Relaxed structures from a DFT study of these cases:
- tricarbonyl(1,3-cyclohexadiene)ruthenium adsorbed on a full inhibitor layer of acetylacetone (enol) (bound by Hacac → C5H7O2* + ½ H2; 3.4 per nm²) on bare TiN(100)
- the reaction Ru(chd)(CO)3 → Ru(chd)(CO)2* + CO* (Ru(chd)(CO)3 = tricarbonyl(1,3-cyclohexadiene)ruthenium) at a full inhibitor layer of acetylacetone (enol) (bound by Hacac → C5H7O2* + ½ H2; 3.4 per nm²) on bare TiN(100)
- the reaction Ru(chd)(CO)3 → C9H7O3Ru* + H* (by C-H scission, on the surface's metal atoms; Ru(chd)(CO)3 = tricarbonyl(1,3-cyclohexadiene)ruthenium) at a full inhibitor layer of acetylacetone (enol) (bound by Hacac → C5H7O2* + ½ H2; 3.4 per nm²) on bare TiN(100)
- the reaction [C5H7O2]* + Ru(chd)(CO)3 → [C5H7O2]Ru(chd)(CO)2* + CO (Ru(chd)(CO)3 = tricarbonyl(1,3-cyclohexadiene)ruthenium) at a full inhibitor layer of acetylacetone (enol) (bound by Hacac → C5H7O2* + ½ H2; 3.4 per nm²) on bare TiN(100)
- tricarbonyl(1,3-cyclohexadiene)ruthenium adsorbed on a full inhibitor layer of acetylacetone (enol) (bound by Hacac → C5H7O2* + ½ H2; 3.4 per nm²), less one molecule per cell, on bare TiN(100)
- the reaction Ru(chd)(CO)3 → C9H7O3Ru* + H* (by C-H scission, on the surface's metal atoms; Ru(chd)(CO)3 = tricarbonyl(1,3-cyclohexadiene)ruthenium) at a full inhibitor layer of acetylacetone (enol) (bound by Hacac → C5H7O2* + ½ H2; 3.4 per nm²), less one molecule per cell, on bare TiN(100)
- the reaction [C5H7O2]* + Ru(chd)(CO)3 → [C5H7O2]Ru(chd)(CO)2* + CO (Ru(chd)(CO)3 = tricarbonyl(1,3-cyclohexadiene)ruthenium) at a full inhibitor layer of acetylacetone (enol) (bound by Hacac → C5H7O2* + ½ H2; 3.4 per nm²), less one molecule per cell, on bare TiN(100)

They can include metastable forms and reference structures, such as a clean host or a free molecule. Learned potentials proposed many of the starting structures, and made any amorphous part.

A slab (C34H43N80O13RuTi80), relaxed in r2SCAN+rVV10 with the first 80 atoms held:
251
Lattice="13.3585 0 0 0 13.3585 0 0 0 30" pbc="T T F"
N 0 0 6
N 6.679 0 6
Ti 4.676 0.668 6
Ti 11.355 0.668 6
N 2.672 1.336 6
N 9.351 1.336 6
Ti 0.668 2.004 6
Ti 7.347 2.004 6
N 5.343 2.672 6
N 12.023 2.672 6
Ti 3.34 3.34 6
Ti 10.019 3.34 6
N 1.336 4.008 6
N 8.015 4.008 6
Ti 6.011 4.676 6
Ti 12.691 4.676 6
N 4.008 5.343 6
N 10.687 5.343 6
Ti 2.004 6.011 6
Ti 8.683 6.011 6
N 0 6.679 6
N 6.679 6.679 6
Ti 4.676 7.347 6
Ti 11.355 7.347 6
N 2.672 8.015 6
N 9.351 8.015 6
Ti 0.668 8.683 6
Ti 7.347 8.683 6
N 5.343 9.351 6
N 12.023 9.351 6
Ti 3.34 10.019 6
Ti 10.019 10.019 6
N 1.336 10.687 6
N 8.015 10.687 6
Ti 6.011 11.355 6
Ti 12.691 11.355 6
N 4.008 12.023 6
N 10.687 12.023 6
Ti 2.004 12.691 6
Ti 8.683 12.691 6
Ti 0 0 8.112
Ti 6.679 0 8.112
N 4.676 0.668 8.112
N 11.355 0.668 8.112
Ti 2.672 1.336 8.112
Ti 9.351 1.336 8.112
N 0.668 2.004 8.112
N 7.347 2.004 8.112
Ti 5.343 2.672 8.112
Ti 12.023 2.672 8.112
N 3.34 3.34 8.112
N 10.019 3.34 8.112
Ti 1.336 4.008 8.112
Ti 8.015 4.008 8.112
N 6.011 4.676 8.112
N 12.691 4.676 8.112
Ti 4.008 5.343 8.112
Ti 10.687 5.343 8.112
N 2.004 6.011 8.112
N 8.683 6.011 8.112
Ti 0 6.679 8.112
Ti 6.679 6.679 8.112
N 4.676 7.347 8.112
N 11.355 7.347 8.112
Ti 2.672 8.015 8.112
Ti 9.351 8.015 8.112
N 0.668 8.683 8.112
N 7.347 8.683 8.112
Ti 5.343 9.351 8.112
Ti 12.023 9.351 8.112
N 3.34 10.019 8.112
N 10.019 10.019 8.112
Ti 1.336 10.687 8.112
Ti 8.015 10.687 8.112
N 6.011 11.355 8.112
N 12.691 11.355 8.112
Ti 4.008 12.023 8.112
Ti 10.687 12.023 8.112
N 2.004 12.691 8.112
N 8.683 12.691 8.112
N 13.357 0 10.244
Ti 4.643 0.651 10.218
Ti 11.316 0.659 10.232
Ti 0.698 2.006 10.217
Ti 7.381 2.001 10.222
N 5.344 2.669 10.232
N 12.017 2.676 10.24
Ti 3.31 3.329 10.22
Ti 9.987 3.36 10.242
Ti 6.048 4.683 10.204
Ti 12.697 4.699 10.236
N 4.007 5.338 10.23
Ti 1.972 6.012 10.22
Ti 8.689 6.04 10.232
N 6.673 6.684 10.235
Ti 4.664 7.354 10.215
Ti 0.682 8.668 10.243
Ti 7.396 8.663 10.21
N 5.346 9.348 10.234
N 12.033 9.35 10.244
Ti 3.309 10.038 10.226
N 8.016 10.688 10.244
Ti 6.011 11.349 10.229
Ti 12.699 11.342 10.246
Ti 2.025 12.679 10.23
Ti 8.709 12.679 10.23
N 6.681 13.357 10.239
N 2.673 1.328 10.264
N 9.353 1.341 10.264
N 1.326 4.008 10.252
N 8.014 4.016 10.26
N 10.687 5.348 10.257
N 13.345 6.685 10.277
Ti 11.338 7.36 10.269
N 2.672 8.012 10.253
N 9.362 8.022 10.265
Ti 10.022 10.015 10.251
N 1.332 10.684 10.276
N 4.015 12.015 10.26
N 10.698 12.017 10.272
Ti 5.335 2.666 12.198
Ti 12.007 2.68 12.211
Ti 4.006 5.345 12.203
Ti 5.334 9.35 12.208
Ti 6.682 13.348 12.215
Ti 0.007 13.35 12.217
N 4.704 0.671 12.323
N 11.375 0.687 12.342
N 0.654 1.986 12.311
N 7.323 2.001 12.332
N 3.361 3.344 12.348
N 10.025 3.361 12.348
N 5.976 4.668 12.286
N 12.667 4.667 12.318
Ti 10.652 5.384 12.34
N 2.015 5.987 12.292
N 8.664 6.023 12.265
Ti 6.693 6.689 12.343
N 4.677 7.338 12.304
N 11.369 7.371 12.33
N 0.678 8.678 12.299
N 7.321 8.677 12.272
Ti 12.041 9.361 12.282
N 3.365 10.003 12.31
N 10.058 10.033 12.313
Ti 8.026 10.667 12.321
N 6.03 11.344 12.327
N 12.709 11.371 12.344
N 1.996 12.688 12.32
N 8.667 12.69 12.319
Ti 2.682 1.32 12.416
Ti 9.333 1.347 12.413
Ti 1.356 3.976 12.384
Ti 7.999 4.004 12.392
Ti 0.017 6.636 12.434
Ti 2.677 8.002 12.395
Ti 4.015 12.026 12.404
Ti 10.682 12.057 12.433
Ti 1.376 10.677 12.463
Ti 9.315 8.049 12.766
O 1.167 3.973 14.324
O 6.715 6.763 14.285
O 2.659 7.891 14.318
O 2.805 1.254 14.42
O 9.331 1.4 14.402
O 7.705 4.218 14.355
O 1.523 10.592 14.447
O 4.114 12.044 14.376
O 10.65 12.165 14.408
O 10.393 5.635 14.514
O 0.003 6.602 14.464
C 8.697 9.426 14.472
O 8.05 10.458 14.475
C 9.923 6.75 14.553
O 12.254 9.365 14.562
H 12.35 2.044 14.799
H 5.541 2.411 14.976
C 11.292 8.935 15.068
H 0.662 1.623 15.169
C 0.252 3.733 15.189
C 6.818 4.078 15.25
H 7.2 1.968 15.336
C 13.213 2.305 15.428
C 6.193 6.465 15.399
C 3.401 1.319 15.542
H 4.774 8.022 15.511
C 4.548 12.446 15.498
C 9.84 1.46 15.563
C 6.414 2.677 15.587
H 9.929 3.594 15.634
C 13.144 6.123 15.613
C 2.518 7.966 15.576
H 12.825 11.575 15.62
C 10.983 12.588 15.558
H 3.253 3.442 15.736
Ru 9.679 8.303 15.722
C 1.852 10.392 15.657
H 6.291 11.238 15.667
C 13.024 4.746 15.914
C 6.167 5.153 15.885
H 3.626 6.187 15.98
C 4.245 0.331 16.063
H 1.915 5.99 16.127
C 5.608 7.646 16.103
H 6.358 8.43 16.069
H 1.568 12.482 16.083
C 10.54 0.41 16.162
C 2.235 9.165 16.229
C 9.735 2.761 16.312
C 2.726 6.687 16.337
C 5.402 11.473 16.259
C 11.999 11.784 16.299
C 3.154 2.556 16.366
H 4.844 10.539 16.382
H 12.878 2.15 16.454
H 0.062 8.03 16.54
H 6.097 2.568 16.624
H 11.583 10.821 16.586
C 1.784 11.557 16.614
H 2.126 2.555 16.736
H 8.725 2.9 16.703
H 12.477 4.491 16.815
H 5.581 4.941 16.772
C 12.976 7.063 16.759
H 11.907 7.21 16.911
H 4.672 0.53 17.037
H 5.287 7.463 17.126
H 7.405 9.445 17.148
H 2.729 11.665 17.146
H 10.925 0.602 17.155
H 3.825 2.619 17.221
H 10.428 2.79 17.152
H 7.638 6.858 17.21
H 5.705 11.851 17.234
H 12.356 12.301 17.187
H 2.303 9.156 17.312
H 9.471 10.741 17.294
H 2.789 6.845 17.413
C 8.458 7.528 17.415
C 8.331 8.944 17.39
H 1.016 11.378 17.368
C 9.535 9.68 17.524
H 9.965 6.009 17.553
H 0.044 6.644 17.671
C 9.781 7.074 17.673
H 11.581 9.533 18.171
C 10.583 9.275 18.537
C 10.498 7.774 18.816
H 11.488 7.353 18.988
H 10.438 9.85 19.461
H 9.925 7.6 19.735

A slab (C34H43N80O13RuTi80), relaxed in r2SCAN+rVV10 with the first 80 atoms held:
251
Lattice="13.3585 0 0 0 13.3585 0 0 0 30" pbc="T T F"
N 0 0 6
N 6.679 0 6
Ti 4.676 0.668 6
Ti 11.355 0.668 6
N 2.672 1.336 6
N 9.351 1.336 6
Ti 0.668 2.004 6
Ti 7.347 2.004 6
N 5.343 2.672 6
N 12.023 2.672 6
Ti 3.34 3.34 6
Ti 10.019 3.34 6
N 1.336 4.008 6
N 8.015 4.008 6
Ti 6.011 4.676 6
Ti 12.691 4.676 6
N 4.008 5.343 6
N 10.687 5.343 6
Ti 2.004 6.011 6
Ti 8.683 6.011 6
N 0 6.679 6
N 6.679 6.679 6
Ti 4.676 7.347 6
Ti 11.355 7.347 6
N 2.672 8.015 6
N 9.351 8.015 6
Ti 0.668 8.683 6
Ti 7.347 8.683 6
N 5.343 9.351 6
N 12.023 9.351 6
Ti 3.34 10.019 6
Ti 10.019 10.019 6
N 1.336 10.687 6
N 8.015 10.687 6
Ti 6.011 11.355 6
Ti 12.691 11.355 6
N 4.008 12.023 6
N 10.687 12.023 6
Ti 2.004 12.691 6
Ti 8.683 12.691 6
Ti 0 0 8.112
Ti 6.679 0 8.112
N 4.676 0.668 8.112
N 11.355 0.668 8.112
Ti 2.672 1.336 8.112
Ti 9.351 1.336 8.112
N 0.668 2.004 8.112
N 7.347 2.004 8.112
Ti 5.343 2.672 8.112
Ti 12.023 2.672 8.112
N 3.34 3.34 8.112
N 10.019 3.34 8.112
Ti 1.336 4.008 8.112
Ti 8.015 4.008 8.112
N 6.011 4.676 8.112
N 12.691 4.676 8.112
Ti 4.008 5.343 8.112
Ti 10.687 5.343 8.112
N 2.004 6.011 8.112
N 8.683 6.011 8.112
Ti 0 6.679 8.112
Ti 6.679 6.679 8.112
N 4.676 7.347 8.112
N 11.355 7.347 8.112
Ti 2.672 8.015 8.112
Ti 9.351 8.015 8.112
N 0.668 8.683 8.112
N 7.347 8.683 8.112
Ti 5.343 9.351 8.112
Ti 12.023 9.351 8.112
N 3.34 10.019 8.112
N 10.019 10.019 8.112
Ti 1.336 10.687 8.112
Ti 8.015 10.687 8.112
N 6.011 11.355 8.112
N 12.691 11.355 8.112
Ti 4.008 12.023 8.112
Ti 10.687 12.023 8.112
N 2.004 12.691 8.112
N 8.683 12.691 8.112
N 0.001 0.001 10.244
N 6.677 0.004 10.241
Ti 4.639 0.662 10.223
Ti 11.32 0.651 10.226
Ti 0.7 2.003 10.23
Ti 7.376 2.01 10.229
N 5.342 2.675 10.239
N 12.022 2.668 10.236
Ti 3.309 3.336 10.234
Ti 9.99 3.331 10.227
Ti 6.042 4.694 10.223
Ti 12.723 4.682 10.216
N 4.006 5.341 10.245
N 10.688 5.338 10.24
Ti 1.98 6.023 10.23
Ti 8.656 5.999 10.215
Ti 4.673 7.35 10.233
Ti 11.378 7.341 10.222
N 9.359 8.014 10.235
Ti 0.692 8.674 10.229
Ti 7.342 8.656 10.207
N 12.03 9.35 10.238
N 5.34 9.351 10.239
Ti 3.321 10.03 10.228
Ti 10.027 10.047 10.209
N 8.01 10.688 10.237
Ti 5.99 11.36 10.223
Ti 12.696 11.35 10.234
Ti 2.031 12.681 10.231
Ti 8.712 12.705 10.218
N 2.671 1.334 10.27
N 9.351 1.338 10.266
N 1.336 4.01 10.262
N 8.012 4.006 10.26
N -0.001 6.684 10.262
N 6.672 6.681 10.258
N 2.678 8.015 10.267
N 1.333 10.687 10.267
N 4.01 12.019 10.263
N 10.695 12.021 10.261
Ti 5.338 2.675 12.211
Ti 12.013 2.67 12.207
Ti 10.683 5.348 12.218
Ti 4.006 5.356 12.227
Ti 9.35 8.017 12.209
Ti 5.352 9.345 12.224
Ti 12.019 9.353 12.223
Ti 8.02 10.682 12.21
Ti 13.355 13.346 12.222
Ti 6.68 13.352 12.217
N 4.7 0.675 12.327
N 11.378 0.67 12.332
N 0.65 1.996 12.337
N 7.326 1.995 12.337
N 5.985 4.674 12.321
N 12.662 4.67 12.303
N 2.016 6.006 12.318
N 8.708 6.023 12.323
N 4.681 7.345 12.341
N 11.332 7.352 12.349
N 0.655 8.683 12.303
N 7.361 8.702 12.333
N 3.358 10.011 12.301
N 10.012 9.995 12.34
N 12.688 11.352 12.336
N 1.99 12.695 12.312
N 8.66 12.68 12.321
Ti 2.673 1.328 12.432
Ti 9.353 1.329 12.426
N 3.353 3.354 12.363
N 10.035 3.354 12.352
Ti 1.339 3.999 12.387
Ti 8.022 4.003 12.392
Ti 0.009 6.677 12.398
Ti 6.701 6.676 12.405
Ti 2.682 8.024 12.432
Ti 1.343 10.681 12.429
N 6.038 11.344 12.352
Ti 4.009 12.022 12.416
Ti 10.678 12.022 12.419
O 2.779 1.282 14.423
O 9.469 1.277 14.396
O 1.031 4.116 14.397
O 7.761 4.135 14.372
O 13.251 6.713 14.403
O 6.753 6.808 14.417
O 2.639 8.075 14.383
O 1.336 10.628 14.378
O 4.036 12.033 14.371
O 10.585 11.978 14.392
H 12.183 2.125 14.82
H 5.476 2.341 14.855
H 0.525 1.778 15.156
H 7.126 1.847 15.232
C 0.043 3.872 15.154
C 6.821 3.976 15.211
C 13.053 2.428 15.423
C 12.594 6.224 15.374
H 11.077 7.707 15.441
C 6.352 2.571 15.481
C 6.342 6.392 15.543
C 9.806 1.198 15.619
C 3.22 1.251 15.614
C 2.228 8.067 15.586
C 1.249 10.38 15.619
C 10.44 12.134 15.642
C 4.204 12.293 15.599
C 12.603 4.871 15.737
H 10.175 3.286 15.799
H 3.22 3.38 15.813
H 1.902 5.992 15.809
C 6.218 5.038 15.894
H 5.781 10.905 15.947
H 13.194 11.94 15.979
C 11.745 7.196 16.141
H 5.239 8.142 16.072
H 11.425 10.301 16.144
C 3.85 0.147 16.207
C 1.622 9.165 16.215
C 10.177 0.007 16.26
H 3.499 6.507 16.305
C 2.443 6.784 16.335
H 9.676 10.267 16.313
C 3.034 2.502 16.436
C 9.751 2.48 16.401
H 4.182 10.327 16.407
C 4.839 11.202 16.416
H 12.748 2.273 16.46
H 6.014 2.45 16.511
H 11.91 4.565 16.51
C 5.963 7.462 16.528
C 10.565 10.887 16.475
C 0.712 11.503 16.464
H 1.47 12.292 16.523
H 8.717 2.772 16.588
H 12.399 7.962 16.569
H 2 2.579 16.782
H 5.624 4.802 16.767
H 6.856 8.05 16.756
H 11.16 6.725 16.93
H 10.272 0.042 17.339
H 4.089 0.239 17.258
H 3.685 2.52 17.31
H 1.422 9.065 17.275
H 10.274 2.409 17.355
H 2.11 6.835 17.371
H 5.025 11.5 17.447
H 5.559 7.059 17.456
H 10.65 11.1 17.54
H 0.456 11.184 17.474
H 7.879 1.212 17.923
O 8.852 5.095 18.219
H 5.438 1.151 18.602
C 8.146 4.388 18.781
C 7.582 1.297 18.961
O 4.48 4.813 19.191
C 6.222 1.253 19.343
C 5.443 4.228 19.414
H 9.523 1.783 19.739
Ru 7.025 3.241 19.837
C 8.496 1.583 20.028
C 5.969 1.498 20.731
H 4.93 1.634 21.015
H 8.73 13.221 21.278
C 8.324 0.878 21.358
C 7.416 4.019 21.53
C 6.845 0.833 21.772
H 6.514 13.156 21.906
H 8.921 1.388 22.117
O 7.651 4.406 22.582
H 6.698 1.327 22.734

A slab (C34H43N80O13RuTi80), relaxed in r2SCAN+rVV10 with the first 80 atoms held:
251
Lattice="13.3585 0 0 0 13.3585 0 0 0 30" pbc="T T F"
N 0 0 6
N 6.679 0 6
Ti 4.676 0.668 6
Ti 11.355 0.668 6
N 2.672 1.336 6
N 9.351 1.336 6
Ti 0.668 2.004 6
Ti 7.347 2.004 6
N 5.343 2.672 6
N 12.023 2.672 6
Ti 3.34 3.34 6
Ti 10.019 3.34 6
N 1.336 4.008 6
N 8.015 4.008 6
Ti 6.011 4.676 6
Ti 12.691 4.676 6
N 4.008 5.343 6
N 10.687 5.343 6
Ti 2.004 6.011 6
Ti 8.683 6.011 6
N 0 6.679 6
N 6.679 6.679 6
Ti 4.676 7.347 6
Ti 11.355 7.347 6
N 2.672 8.015 6
N 9.351 8.015 6
Ti 0.668 8.683 6
Ti 7.347 8.683 6
N 5.343 9.351 6
N 12.023 9.351 6
Ti 3.34 10.019 6
Ti 10.019 10.019 6
N 1.336 10.687 6
N 8.015 10.687 6
Ti 6.011 11.355 6
Ti 12.691 11.355 6
N 4.008 12.023 6
N 10.687 12.023 6
Ti 2.004 12.691 6
Ti 8.683 12.691 6
Ti 0 0 8.112
Ti 6.679 0 8.112
N 4.676 0.668 8.112
N 11.355 0.668 8.112
Ti 2.672 1.336 8.112
Ti 9.351 1.336 8.112
N 0.668 2.004 8.112
N 7.347 2.004 8.112
Ti 5.343 2.672 8.112
Ti 12.023 2.672 8.112
N 3.34 3.34 8.112
N 10.019 3.34 8.112
Ti 1.336 4.008 8.112
Ti 8.015 4.008 8.112
N 6.011 4.676 8.112
N 12.691 4.676 8.112
Ti 4.008 5.343 8.112
Ti 10.687 5.343 8.112
N 2.004 6.011 8.112
N 8.683 6.011 8.112
Ti 0 6.679 8.112
Ti 6.679 6.679 8.112
N 4.676 7.347 8.112
N 11.355 7.347 8.112
Ti 2.672 8.015 8.112
Ti 9.351 8.015 8.112
N 0.668 8.683 8.112
N 7.347 8.683 8.112
Ti 5.343 9.351 8.112
Ti 12.023 9.351 8.112
N 3.34 10.019 8.112
N 10.019 10.019 8.112
Ti 1.336 10.687 8.112
Ti 8.015 10.687 8.112
N 6.011 11.355 8.112
N 12.691 11.355 8.112
Ti 4.008 12.023 8.112
Ti 10.687 12.023 8.112
N 2.004 12.691 8.112
N 8.683 12.691 8.112
N 0.001 0.001 10.244
N 6.677 0.005 10.242
Ti 4.64 0.662 10.221
Ti 11.32 0.651 10.226
Ti 0.7 2.004 10.23
Ti 7.376 2.01 10.229
N 5.342 2.675 10.24
N 12.022 2.668 10.238
Ti 3.309 3.336 10.234
Ti 9.989 3.33 10.231
Ti 6.043 4.694 10.224
Ti 12.723 4.682 10.217
N 4.007 5.342 10.247
N 10.688 5.338 10.24
Ti 1.98 6.023 10.231
Ti 8.656 5.999 10.215
Ti 11.379 7.34 10.223
Ti 4.672 7.35 10.233
N 9.359 8.014 10.235
Ti 0.693 8.674 10.229
Ti 7.343 8.655 10.206
N 12.03 9.35 10.238
N 5.339 9.351 10.238
Ti 3.32 10.029 10.227
Ti 10.027 10.047 10.208
N 8.01 10.688 10.236
Ti 5.99 11.361 10.222
Ti 12.697 11.351 10.233
Ti 2.031 12.682 10.231
Ti 8.712 12.705 10.219
N 2.672 1.334 10.27
N 9.351 1.337 10.268
N 1.336 4.01 10.263
N 8.013 4.006 10.26
N -0.001 6.684 10.262
N 6.671 6.681 10.258
N 2.678 8.015 10.268
N 1.333 10.687 10.266
N 4.01 12.019 10.261
N 10.695 12.021 10.258
Ti 5.338 2.676 12.211
Ti 12.012 2.67 12.209
Ti 10.683 5.348 12.219
Ti 4.007 5.357 12.228
Ti 9.351 8.017 12.209
Ti 5.353 9.346 12.223
Ti 12.019 9.353 12.222
Ti 8.02 10.682 12.21
Ti 13.356 13.347 12.222
Ti 6.679 13.352 12.217
N 4.7 0.676 12.324
N 11.377 0.669 12.335
N 0.651 1.996 12.338
N 7.327 1.995 12.34
N 5.986 4.675 12.322
N 12.663 4.67 12.303
N 2.018 6.007 12.32
N 8.708 6.023 12.32
N 4.681 7.347 12.341
N 11.332 7.352 12.349
N 0.655 8.684 12.303
N 7.361 8.702 12.332
N 3.358 10.012 12.299
N 10.012 9.995 12.336
N 12.689 11.352 12.334
N 1.99 12.696 12.311
N 8.661 12.679 12.322
Ti 2.675 1.328 12.435
Ti 9.351 1.326 12.431
N 3.354 3.354 12.363
N 10.036 3.353 12.358
Ti 1.34 3.998 12.389
Ti 8.021 4.003 12.393
Ti 0.01 6.677 12.397
Ti 6.701 6.678 12.407
Ti 2.682 8.026 12.432
Ti 1.342 10.683 12.429
N 6.039 11.344 12.351
Ti 4.008 12.021 12.412
Ti 10.678 12.02 12.412
O 2.786 1.276 14.423
O 9.458 1.268 14.41
O 1.034 4.119 14.397
O 7.767 4.149 14.372
O 13.247 6.718 14.403
O 6.759 6.812 14.412
O 2.633 8.08 14.385
O 1.339 10.64 14.378
O 4.037 12.031 14.362
O 10.604 11.954 14.383
H 12.177 2.133 14.823
H 5.497 2.383 14.886
H 0.521 1.778 15.146
C 0.043 3.873 15.151
C 6.853 4 15.24
H 7.142 1.871 15.263
C 13.053 2.431 15.42
C 12.588 6.224 15.37
H 11.056 7.695 15.447
C 6.374 2.601 15.515
C 3.235 1.242 15.612
C 9.853 1.201 15.617
C 6.368 6.416 15.553
C 2.209 8.071 15.584
C 1.269 10.4 15.622
C 10.57 12.153 15.634
C 4.198 12.279 15.592
C 12.599 4.87 15.73
H 10.014 3.318 15.801
H 3.282 3.368 15.834
H 1.93 5.982 15.77
C 6.278 5.071 15.938
H 5.196 8.13 16.041
H 5.774 10.901 16.001
H 13.305 12.037 15.993
C 11.738 7.194 16.141
H 11.62 10.344 16.101
C 10.324 0.035 16.237
C 3.868 0.138 16.202
C 1.611 9.173 16.214
C 2.413 6.785 16.333
H 4.152 10.278 16.298
C 3.045 2.489 16.438
C 9.747 2.465 16.427
H 3.478 6.543 16.368
H 9.897 10.3 16.438
C 4.789 11.16 16.404
H 12.756 2.273 16.459
H 6.031 2.484 16.544
H 11.904 4.559 16.499
C 5.964 7.506 16.506
C 10.789 10.935 16.492
C 0.792 11.543 16.476
H 1.593 12.286 16.547
H 12.391 7.968 16.556
H 1.999 2.59 16.735
H 8.714 2.626 16.743
H 6.831 8.149 16.683
H 5.727 4.843 16.844
H 11.169 6.722 16.94
H 10.503 0.1 17.303
H 4.115 0.232 17.252
H 6.723 0.398 17.324
H 10.371 2.432 17.32
H 3.656 2.478 17.341
H 2.016 6.819 17.346
H 1.41 9.075 17.273
H 5.605 7.125 17.461
H 0.516 11.229 17.482
H 10.976 11.185 17.537
H 4.888 11.409 17.46
H 8.568 12.111 17.838
C 6.765 13.245 18.278
C 7.788 12.312 18.563
H 5.205 1.01 19.242
O 7.634 3.607 19.155
C 5.893 0.18 19.381
C 7.807 2.51 19.441
H 4.53 11.922 19.735
Ru 7.985 0.669 19.924
C 9.897 0.722 19.912
O 11.045 0.731 19.902
C 7.793 11.805 19.901
H 6.206 10.397 20.162
H 8.66 11.218 20.191
C 5.373 12.408 20.243
C 6.484 11.388 20.54
H 4.97 12.82 21.17
H 6.626 11.276 21.616
C 7.684 0.826 21.802
O 7.455 0.861 22.924
